Relaxed structures: Bi(0001) on Ti2N(101) (anti-rutile structure)

The metal film is strained to fit the substrate, and the learned potential PET-MAD placed it. DFT then relaxed the substrate's upper half and the film's two nearest planes, with the rest of the film rigid.

The strained film alone (42 Bi atoms), relaxed in r2SCAN+rVV10:
42
Lattice="-5.7764 9.8499 0 -5.7764 -9.8499 0 0 0 33.6514" pbc="T T F"
Bi -0.912 -1.417 16.384
Bi -3.07 -3.522 16.734
Bi -6.283 -5.386 17.044
Bi -8.023 -2.502 17.199
Bi -9.502 2.735 17.255
Bi -5.184 3.274 17.717
Bi -1.849 0.968 18.029
Bi -5.374 -2.924 18.703
Bi -7.734 4.525 19.006
Bi -2.892 4.923 19.014
Bi -6.248 8.004 19.286
Bi -4.556 0.838 19.478
Bi -5.018 -8.289 19.644
Bi -9.089 -1.046 19.66
Bi -4.29 -6.157 22.311
Bi -7.591 -3.343 22.311
Bi -3.465 -1.936 22.311
Bi -10.891 -0.529 22.311
Bi -6.765 0.878 22.311
Bi -2.639 2.285 22.311
Bi -5.94 5.1 22.311
Bi -6.765 -5.688 23.924
Bi -2.639 -4.281 23.924
Bi -5.94 -1.467 23.924
Bi -1.814 -0.06 23.924
Bi -9.241 1.347 23.924
Bi -5.115 2.754 23.924
Bi -4.29 6.976 23.924
Bi -5.94 -8.033 26.322
Bi -5.115 -3.812 26.322
Bi -8.416 -0.998 26.322
Bi -4.29 0.409 26.322
Bi -7.59 3.223 26.322
Bi -3.465 4.631 26.322
Bi -6.765 7.445 26.322
Bi -4.29 -6.157 27.935
Bi -7.591 -3.343 27.935
Bi -3.465 -1.936 27.935
Bi -10.891 -0.529 27.935
Bi -6.765 0.878 27.935
Bi -2.639 2.285 27.935
Bi -5.94 5.1 27.935

The substrate's slab alone (32 N and 64 Ti atoms), relaxed in r2SCAN+rVV10:
96
Lattice="-5.7764 9.8499 0 -5.7764 -9.8499 0 0 0 33.6514" pbc="T T F"
Ti -4.244 -6.443 5.503
Ti -7.138 -5.875 5.5
Ti -10.02 -1.518 5.503
Ti -4.244 -1.518 5.503
Ti -1.361 -0.95 5.5
Ti -7.138 -0.95 5.5
Ti -4.244 3.407 5.503
Ti -7.138 3.975 5.5
N -5.99 -7.443 5.941
N -3.103 -4.868 5.941
N -5.99 -2.518 5.941
N -8.88 0.056 5.941
N -3.103 0.056 5.941
N -5.99 2.407 5.941
N -3.103 4.981 5.941
N -5.99 7.332 5.941
Ti -4.846 -4.019 6.745
Ti -7.734 -3.369 6.743
Ti -10.623 0.906 6.745
Ti -4.846 0.906 6.745
Ti -7.734 1.555 6.743
Ti -1.957 1.555 6.743
Ti -4.846 5.831 6.745
Ti -7.734 6.48 6.743
Ti -5.91 -6.412 7.863
Ti -5.91 -1.487 7.863
Ti -8.798 -0.977 7.863
Ti -3.022 -0.977 7.863
Ti -5.91 3.438 7.863
Ti -8.798 3.948 7.863
Ti -3.022 3.948 7.863
Ti -5.91 8.363 7.863
N -4.722 -4.918 8.602
N -7.61 -2.47 8.602
N -1.834 -2.47 8.602
N -10.498 0.007 8.602
N -4.722 0.007 8.602
N -7.61 2.455 8.602
N -1.834 2.455 8.602
N -4.722 4.932 8.602
Ti -6.374 -3.924 9.362
Ti -9.263 -3.463 9.362
Ti -3.486 -3.463 9.362
Ti -6.374 1.001 9.362
Ti -0.598 1.001 9.362
Ti -9.263 1.461 9.362
Ti -3.486 1.462 9.362
Ti -6.374 5.926 9.362
Ti -7.529 -6.407 10.425
Ti -4.641 -5.908 10.425
Ti -7.529 -1.482 10.425
Ti -1.753 -1.482 10.425
Ti -10.418 -0.983 10.425
Ti -4.641 -0.983 10.425
Ti -7.529 3.443 10.425
Ti -4.641 3.942 10.425
N -6.311 -4.931 11.172
N -9.198 -2.458 11.173
N -3.422 -2.458 11.173
N -6.311 -0.006 11.172
N -0.534 -0.006 11.172
N -9.199 2.467 11.173
N -3.422 2.467 11.173
N -6.311 4.918 11.172
Ti -5.138 -8.346 11.902
Ti -8.026 -3.968 11.902
Ti -5.138 -3.421 11.902
Ti -8.026 0.957 11.902
Ti -2.249 0.957 11.902
Ti -5.138 1.504 11.902
Ti -8.026 5.882 11.902
Ti -5.138 6.429 11.902
Ti -6.176 -5.816 13.037
Ti -9.064 -1.573 13.038
Ti -3.288 -1.573 13.038
Ti -6.176 -0.891 13.037
Ti -9.064 3.352 13.038
Ti -3.288 3.352 13.038
Ti -6.176 4.034 13.037
Ti -6.176 8.958 13.037
N -5.045 -7.329 13.835
N -7.933 -4.986 13.835
N -5.045 -2.404 13.835
N -7.933 -0.061 13.835
N -2.157 -0.061 13.835
N -5.045 2.521 13.835
N -7.933 4.864 13.835
N -5.045 7.446 13.835
Ti -3.92 -3.995 14.258
Ti -6.811 -3.393 14.256
Ti -9.696 0.93 14.258
Ti -3.92 0.93 14.258
Ti -6.811 1.532 14.256
Ti -1.034 1.532 14.256
Ti -3.92 5.855 14.258
Ti -6.811 6.457 14.256

The strained film alone (42 Bi atoms), relaxed in r2SCAN+rVV10:
42
Lattice="-5.7764 9.8499 0 -5.7764 -9.8499 0 0 0 33.6514" pbc="T T F"
Bi -7.814 -4.888 16.063
Bi -3.688 -3.481 16.063
Bi -6.989 -0.667 16.063
Bi -2.863 0.74 16.063
Bi -10.29 2.147 16.063
Bi -6.164 3.554 16.063
Bi -5.339 7.776 16.063
Bi -6.98 -7.24 17.755
Bi -6.155 -3.019 17.755
Bi -2.029 -1.612 17.755
Bi -9.455 -0.205 17.755
Bi -5.329 1.203 17.755
Bi -8.63 4.017 17.755
Bi -4.504 5.424 17.755
Bi -5.283 -5.388 20.515
Bi -8.584 -2.573 20.515
Bi -4.458 -1.166 20.515
Bi -0.332 0.241 20.515
Bi -7.759 1.648 20.515
Bi -3.633 3.055 20.515
Bi -6.934 5.869 20.515
Bi -7.759 -4.919 22.128
Bi -3.633 -3.511 22.128
Bi -6.934 -0.697 22.128
Bi -2.808 0.71 22.128
Bi -10.235 2.117 22.128
Bi -6.109 3.524 22.128
Bi -5.283 7.745 22.128
Bi -6.934 -7.264 24.526
Bi -6.109 -3.042 24.526
Bi -1.983 -1.635 24.526
Bi -9.409 -0.228 24.526
Bi -5.283 1.179 24.526
Bi -8.584 3.993 24.526
Bi -4.458 5.4 24.526
Bi -5.283 -5.388 26.139
Bi -8.584 -2.573 26.139
Bi -4.458 -1.166 26.139
Bi -0.332 0.241 26.139
Bi -7.759 1.648 26.139
Bi -3.633 3.055 26.139
Bi -6.934 5.869 26.139
